Relaxed structures: I4/mmm La2BiO2(101) on R-3m RbLaO2(10-14)

4 cells of La2BiO2(101) on 4 of RbLaO2(10-14), with [010] along [20-2-1]; the film is strained by +1.3% and −4.1% in the plane and +2.2% along its normal. The learned potential PET-MAD placed the film on the substrate, for up to three pairs of terminations. DFT then relaxed up to 6 Å on each side of the interface, with the rest of the substrate held and the rest of the film rigid, and the same atoms of each slab alone.

The interface (12 Bi, 52 La, 80 O and 28 Rb atoms), relaxed in r2SCAN+rVV10:
172
Lattice="0 7.7844 0 -14.8894 0 0 0 0 43.2" pbc="T T F"
Rb -14.886 4.903 6.972
Rb -11.164 4.903 6.972
Rb -7.441 4.903 6.972
Rb -3.719 4.903 6.972
O -13.03 7.276 7.174
O -9.307 7.276 7.174
O -5.585 7.276 7.174
O -1.862 7.276 7.174
La -11.169 0.943 7.29
La -7.446 0.943 7.29
La -3.724 0.943 7.29
La -0.002 0.943 7.29
O -13.028 2.611 7.472
O -9.306 2.611 7.472
O -5.584 2.611 7.472
O -1.861 2.611 7.472
O -14.887 1.218 9.614
O -11.164 1.218 9.614
O -7.442 1.218 9.614
O -3.72 1.218 9.614
La -13.031 2.841 9.841
La -9.309 2.841 9.841
La -5.586 2.841 9.841
La -1.864 2.841 9.841
Rb -13.025 6.656 9.909
Rb -9.303 6.656 9.909
Rb -5.58 6.656 9.909
Rb -1.858 6.656 9.909
O -11.167 4.396 10.119
O -7.444 4.396 10.119
O -3.722 4.396 10.119
O 0 4.396 10.119
O -13.028 2.97 12.332
O -9.306 2.97 12.332
O -5.583 2.97 12.332
O -1.861 2.97 12.332
Rb -11.167 0.664 12.57
Rb -7.445 0.664 12.57
Rb -3.722 0.664 12.57
Rb 0 0.664 12.57
La -11.167 4.557 12.57
La -7.445 4.557 12.57
La -3.722 4.557 12.57
La 0 4.557 12.57
O -13.028 6.144 12.808
O -9.306 6.144 12.808
O -5.583 6.144 12.808
O -1.861 6.144 12.808
O -11.167 4.75 15.019
O -7.445 4.75 15.019
O -3.722 4.75 15.019
O 0 4.75 15.019
Rb -13.028 2.445 15.257
Rb -9.306 2.445 15.257
Rb -5.583 2.445 15.257
Rb -1.861 2.445 15.257
La -13.028 6.337 15.257
La -9.306 6.337 15.257
La -5.583 6.337 15.257
La -1.861 6.337 15.257
O -11.167 0.139 15.495
O -7.445 0.139 15.495
O -3.722 0.139 15.495
O 0 0.139 15.495
O -13.028 6.53 17.707
O -9.306 6.53 17.707
O -5.583 6.53 17.707
O -1.861 6.53 17.707
La -11.167 0.332 17.945
La -7.445 0.332 17.945
La -3.722 0.332 17.945
La 0 0.332 17.945
Rb -11.167 4.224 17.945
Rb -7.445 4.224 17.945
Rb -3.722 4.224 17.945
Rb 0 4.224 17.945
O -13.028 1.919 18.183
O -9.306 1.919 18.183
O -5.583 1.919 18.183
O -1.861 1.919 18.183
O -14.822 0.511 20.394
O -7.494 0.536 20.385
O -3.739 0.463 20.362
O -11.135 0.573 20.395
La -12.998 2.142 20.643
La -9.319 2.119 20.607
La -5.55 2.066 20.634
Rb -12.983 6.014 20.591
La -1.872 2.042 20.659
Rb -5.478 5.947 20.652
Rb -1.935 5.969 20.737
Rb -9.363 6.053 20.696
O -7.496 3.714 20.847
O -0.016 3.72 20.871
O -3.696 3.589 21.021
O -11.055 3.7 21.005
O -1.79 2.115 22.994
O -5.718 2.208 22.979
O -13.009 2.381 23.011
Rb -7.421 0.031 23.187
La -14.855 3.87 23.214
La -7.383 3.981 23.178
Rb -14.866 0.018 23.258
O -5.464 5.184 23.35
O -13.06 5.436 23.264
La -3.758 3.458 23.539
La -11.212 4.06 23.503
Rb -11.369 0.165 23.564
O -9.262 2.462 23.684
O -9.275 5.681 23.713
Rb -3.828 7.352 23.855
O -1.941 4.977 24.017
O -10.464 4.295 25.988
O -10.286 0.464 26.069
O -2.882 2.62 26.128
La -9.223 6.234 26.054
La -9.158 2.397 26.16
Bi -13.708 2.5 26.192
Bi -13.734 6.333 26.22
Bi -6.314 4.619 26.335
O -2.783 6.701 26.339
Bi -6.408 0.589 26.441
La -1.702 4.679 26.362
La -1.581 0.783 26.683
La -11.633 0.501 27.997
La -11.67 4.399 28.018
La -4.269 2.641 28.081
La -4.234 6.534 28.142
O -10.373 2.464 28.296
O -10.379 6.332 28.276
O -2.992 4.557 28.391
O -2.962 0.72 28.487
Bi -14.525 2.563 29.105
Bi -14.531 6.455 29.116
Bi -7.121 4.458 29.208
Bi -7.124 0.569 29.282
O -11.07 0.556 30.323
O -11.072 4.449 30.335
O -3.604 2.59 30.389
O -3.57 6.476 30.411
La -9.825 2.499 30.633
La -9.825 6.386 30.622
La -2.358 4.524 30.699
La -2.347 0.654 30.765
La -12.898 0.601 31.799
La -5.454 2.547 31.799
La -12.898 4.493 31.799
La -5.454 6.439 31.799
O -4.221 0.597 32.259
O -11.666 2.543 32.259
O -4.221 4.489 32.259
O -11.666 6.435 32.259
Bi -8.361 0.594 33.603
Bi -0.916 2.54 33.603
Bi -8.361 4.486 33.603
Bi -0.916 6.433 33.603
O -12.333 0.597 34.193
O -4.889 2.543 34.193
O -12.333 4.489 34.193
O -4.889 6.435 34.193
La -3.673 0.596 34.496
La -11.118 2.542 34.496
La -3.673 4.488 34.496
La -11.118 6.434 34.496
La -13.932 0.601 35.765
La -6.487 2.547 35.765
La -13.932 4.493 35.765
La -6.487 6.439 35.765
O -5.401 0.596 36.207
O -12.845 2.542 36.207
O -5.401 4.489 36.207
O -12.845 6.435 36.207

The strained slab of I4/mmm La2BiO2(101) alone (12 Bi, 24 La and 24 O atoms), relaxed in r2SCAN+rVV10:
60
Lattice="0 7.7844 0 -14.8894 0 0 0 0 24" pbc="T T F"
Bi -6.254 0.579 7.033
Bi -13.699 2.525 7.033
Bi -6.254 4.472 7.033
Bi -13.699 6.417 7.032
O -10.13 0.579 7.109
O -2.686 2.525 7.109
O -10.131 4.471 7.109
O -2.686 6.417 7.109
La -1.578 0.579 7.364
La -9.023 2.525 7.365
La -1.578 4.471 7.364
La -9.023 6.418 7.364
La -11.658 0.579 8.871
La -4.214 2.525 8.871
La -11.659 4.471 8.871
La -4.214 6.418 8.871
O -2.934 0.579 9.245
O -10.379 2.525 9.245
O -2.934 4.471 9.245
O -10.379 6.418 9.245
Bi -7.084 0.58 9.916
Bi -14.528 2.525 9.916
Bi -7.084 4.472 9.916
Bi -14.528 6.418 9.916
O -11.062 0.579 11.198
O -3.617 2.525 11.198
O -11.062 4.472 11.198
O -3.617 6.418 11.198
La -2.371 0.579 11.53
La -9.816 2.525 11.53
La -2.371 4.471 11.53
La -9.816 6.418 11.53
La -12.917 0.583 12.613
La -5.472 2.529 12.613
La -12.917 4.475 12.613
La -5.472 6.421 12.613
O -4.239 0.578 13.073
O -11.684 2.524 13.073
O -4.239 4.47 13.073
O -11.684 6.416 13.073
Bi -8.379 0.576 14.417
Bi -0.935 2.522 14.417
Bi -8.379 4.468 14.417
Bi -0.935 6.414 14.417
O -12.352 0.578 15.007
O -4.907 2.524 15.007
O -12.352 4.47 15.007
O -4.907 6.416 15.007
La -3.691 0.577 15.31
La -11.136 2.523 15.31
La -3.691 4.47 15.31
La -11.136 6.416 15.31
La -13.95 0.582 16.579
La -6.505 2.528 16.579
La -13.95 4.474 16.579
La -6.505 6.42 16.579
O -5.419 0.578 17.021
O -12.864 2.524 17.021
O -5.419 4.47 17.021
O -12.864 6.416 17.021

The interface (12 Bi, 52 La, 80 O and 28 Rb atoms), relaxed in r2SCAN+rVV10:
172
Lattice="0 7.7844 0 -14.8894 0 0 0 0 43.2" pbc="T T F"
Rb -14.886 4.903 7.178
Rb -11.164 4.903 7.178
Rb -7.441 4.903 7.178
Rb -3.719 4.903 7.178
O -13.03 7.276 7.38
O -9.307 7.276 7.38
O -5.585 7.276 7.38
O -1.862 7.276 7.38
La -11.169 0.943 7.496
La -7.446 0.943 7.496
La -3.724 0.943 7.496
La -0.002 0.943 7.496
O -13.028 2.611 7.678
O -9.306 2.611 7.678
O -5.584 2.611 7.678
O -1.861 2.611 7.678
O -14.887 1.218 9.82
O -11.164 1.218 9.82
O -7.442 1.218 9.82
O -3.72 1.218 9.82
La -13.031 2.841 10.046
La -9.309 2.841 10.046
La -5.586 2.841 10.046
La -1.864 2.841 10.046
Rb -13.025 6.656 10.114
Rb -9.303 6.656 10.114
Rb -5.58 6.656 10.114
Rb -1.858 6.656 10.114
O -11.167 4.396 10.325
O -7.444 4.396 10.325
O -3.722 4.396 10.325
O 0 4.396 10.325
O -13.028 2.97 12.537
O -9.306 2.97 12.537
O -5.583 2.97 12.537
O -1.861 2.97 12.537
Rb -11.167 0.664 12.776
Rb -7.445 0.664 12.776
Rb -3.722 0.664 12.776
Rb 0 0.664 12.776
La -11.167 4.557 12.776
La -7.445 4.557 12.776
La -3.722 4.557 12.776
La 0 4.557 12.776
O -13.028 6.144 13.014
O -9.306 6.144 13.014
O -5.583 6.144 13.014
O -1.861 6.144 13.014
O -11.167 4.75 15.225
O -7.445 4.75 15.225
O -3.722 4.75 15.225
O 0 4.75 15.225
Rb -13.028 2.445 15.463
Rb -9.306 2.445 15.463
Rb -5.583 2.445 15.463
Rb -1.861 2.445 15.463
La -13.028 6.337 15.463
La -9.306 6.337 15.463
La -5.583 6.337 15.463
La -1.861 6.337 15.463
O -11.167 0.139 15.701
O -7.445 0.139 15.701
O -3.722 0.139 15.701
O 0 0.139 15.701
O -13.028 6.53 17.913
O -9.306 6.53 17.913
O -5.583 6.53 17.913
O -1.861 6.53 17.913
La -11.167 0.332 18.151
La -7.445 0.332 18.151
La -3.722 0.332 18.151
La 0 0.332 18.151
Rb -11.167 4.224 18.151
Rb -7.445 4.224 18.151
Rb -3.722 4.224 18.151
Rb 0 4.224 18.151
O -13.028 1.919 18.389
O -9.306 1.919 18.389
O -5.583 1.919 18.389
O -1.861 1.919 18.389
O -7.482 0.489 20.594
O -3.675 0.498 20.613
O -14.857 0.584 20.586
O -11.204 0.568 20.621
Rb -1.896 5.999 20.746
La -13.035 2.144 20.824
La -9.314 2.108 20.836
La -1.85 2.131 20.82
Rb -9.295 5.992 20.789
La -5.589 2.006 20.894
Rb -5.583 5.947 20.914
Rb -13.019 6.102 20.874
O -14.814 3.732 21.048
O -7.403 3.62 21.115
O -3.772 3.664 21.14
O -11.236 3.76 21.117
O -9.424 2.339 23.201
O -1.777 2.389 23.197
O -5.527 2.066 23.334
Rb -0.153 0.137 23.419
O -2.002 5.421 23.427
La -3.674 3.774 23.487
La -11.133 4.1 23.453
La -0.067 4.146 23.489
O -9.246 5.357 23.529
Rb -7.593 7.586 23.471
La -7.503 3.718 23.565
Rb -3.646 7.646 23.701
Rb -11.097 0.219 23.813
O -13.024 2.556 23.77
O -12.945 5.761 23.918
O -5.541 5.17 24.05
O -14.537 0.637 25.947
O -7.209 3.042 25.883
O -14.743 4.486 25.865
O -7.065 7.006 26.018
La -13.382 2.548 26.314
La -13.403 6.394 26.272
La -5.944 1.178 26.425
La -5.869 5.079 26.428
La -1.369 0.745 27.645
La -8.871 2.972 27.665
La -1.441 4.629 27.652
La -8.815 6.851 27.651
O -0.163 2.693 27.928
O -7.622 4.9 27.942
O -0.189 6.552 27.904
O -7.601 1.051 27.953
Bi -11.584 0.813 28.537
Bi -4.154 2.862 28.649
Bi -11.621 4.742 28.643
Bi -4.15 6.797 28.695
O -0.722 0.81 29.845
O -8.189 2.897 29.862
O -0.742 4.703 29.852
O -8.173 6.791 29.855
La -14.396 2.764 30.238
La -14.402 6.642 30.227
La -6.944 0.953 30.271
La -6.949 4.838 30.259
La -2.567 0.89 31.451
La -10.012 2.836 31.451
La -2.567 4.783 31.451
La -10.012 6.729 31.451
O -8.776 0.88 31.736
O -1.331 2.826 31.736
O -8.776 4.772 31.736
O -1.331 6.718 31.736
Bi -12.78 0.879 33.009
Bi -5.335 2.825 33.009
Bi -12.78 4.771 33.009
Bi -5.335 6.717 33.009
O -1.97 0.883 33.716
O -9.414 2.829 33.716
O -1.97 4.775 33.716
O -9.414 6.721 33.716
La -8.156 0.883 34.082
La -0.711 2.829 34.082
La -8.156 4.775 34.082
La -0.711 6.721 34.082
La -3.369 0.884 35.601
La -10.814 2.83 35.601
La -3.369 4.776 35.601
La -10.814 6.722 35.601
O -9.699 0.88 35.827
O -2.254 2.826 35.827
O -9.699 4.772 35.827
O -2.254 6.718 35.827
Bi -13.603 0.882 35.963
Bi -6.158 2.828 35.963
Bi -13.603 4.774 35.963
Bi -6.158 6.72 35.963

The strained slab of I4/mmm La2BiO2(101) alone (12 Bi, 24 La and 24 O atoms), relaxed in r2SCAN+rVV10:
60
Lattice="0 7.7844 0 -14.8894 0 0 0 0 24" pbc="T T F"
O -14.502 0.918 7.021
O -7.057 2.865 7.021
O -14.502 4.811 7.021
O -7.057 6.757 7.021
La -5.952 0.918 7.487
La -13.397 2.865 7.486
La -5.952 4.811 7.487
La -13.397 6.757 7.486
La -1.401 0.918 8.691
La -8.846 2.865 8.691
La -1.401 4.811 8.691
La -8.846 6.757 8.691
O -7.624 0.918 8.992
O -0.179 2.865 8.992
O -7.624 4.811 8.992
O -0.179 6.757 8.992
Bi -11.617 0.92 9.728
Bi -4.173 2.866 9.729
Bi -11.618 4.812 9.729
Bi -4.173 6.758 9.729
O -0.759 0.919 10.898
O -8.204 2.865 10.898
O -0.76 4.811 10.898
O -8.204 6.757 10.898
La -6.976 0.919 11.332
La -14.421 2.865 11.332
La -6.976 4.811 11.332
La -14.421 6.757 11.332
La -2.601 0.927 12.509
La -10.046 2.873 12.509
La -2.601 4.819 12.509
La -10.046 6.765 12.509
O -8.809 0.916 12.794
O -1.365 2.862 12.794
O -8.809 4.808 12.794
O -1.365 6.754 12.794
Bi -12.813 0.915 14.068
Bi -5.368 2.861 14.068
Bi -12.813 4.807 14.068
Bi -5.368 6.753 14.068
O -2.003 0.919 14.775
O -9.448 2.865 14.775
O -2.003 4.811 14.775
O -9.448 6.757 14.775
La -8.189 0.919 15.141
La -0.744 2.865 15.141
La -8.189 4.811 15.141
La -0.744 6.758 15.141
La -3.402 0.92 16.66
La -10.847 2.866 16.66
La -3.402 4.812 16.66
La -10.847 6.758 16.66
O -9.732 0.917 16.886
O -2.288 2.863 16.886
O -9.732 4.809 16.886
O -2.288 6.755 16.886
Bi -13.636 0.918 17.022
Bi -6.192 2.865 17.022
Bi -13.636 4.811 17.022
Bi -6.192 6.757 17.022
